Relaxed structures: P63/mmc Ti(0001) on R-3m YOF(0001)

7 cells of Ti(0001) on 4 of YOF(0001), with [1-540] along [1-210]; the film is strained by −2.3% and −2.3% in the plane and +1.5% along its normal. The learned potential PET-MAD placed the film on the substrate, for up to three pairs of terminations. DFT then relaxed up to 6 Å on each side of the interface, with the rest of the substrate held and the rest of the film rigid, and the same atoms of each slab alone.

The strained slab of P63/mmc Ti(0001) alone (Ti35), relaxed in r2SCAN+rVV10:
35
Lattice="7.5721 0 0 -3.786 6.5576 0 0 0 22.4" pbc="T T F"
Ti 1.85 0.311 6.598
Ti 4.553 1.247 6.598
Ti -0.315 2.185 6.597
Ti 2.39 3.122 6.599
Ti 5.094 4.058 6.6
Ti 0.226 4.996 6.598
Ti 2.931 5.931 6.599
Ti 0.227 0.625 8.791
Ti 2.932 1.562 8.792
Ti 5.636 2.498 8.792
Ti 0.767 3.435 8.79
Ti 3.472 4.372 8.793
Ti -1.396 5.309 8.792
Ti 1.308 6.245 8.792
Ti 1.851 0.311 11.199
Ti 4.555 1.248 11.199
Ti -0.313 2.185 11.199
Ti 2.392 3.121 11.199
Ti 5.096 4.058 11.199
Ti 0.228 4.995 11.199
Ti 2.932 5.932 11.199
Ti 0.227 0.619 13.588
Ti 2.932 1.556 13.588
Ti 5.636 2.493 13.588
Ti 0.768 3.429 13.588
Ti 3.472 4.366 13.588
Ti -1.395 5.303 13.588
Ti 1.309 6.24 13.588
Ti 1.849 0.305 15.791
Ti 4.554 1.242 15.791
Ti -0.314 2.179 15.791
Ti 2.39 3.115 15.791
Ti 5.095 4.052 15.791
Ti 0.227 4.989 15.791
Ti 2.931 5.926 15.791
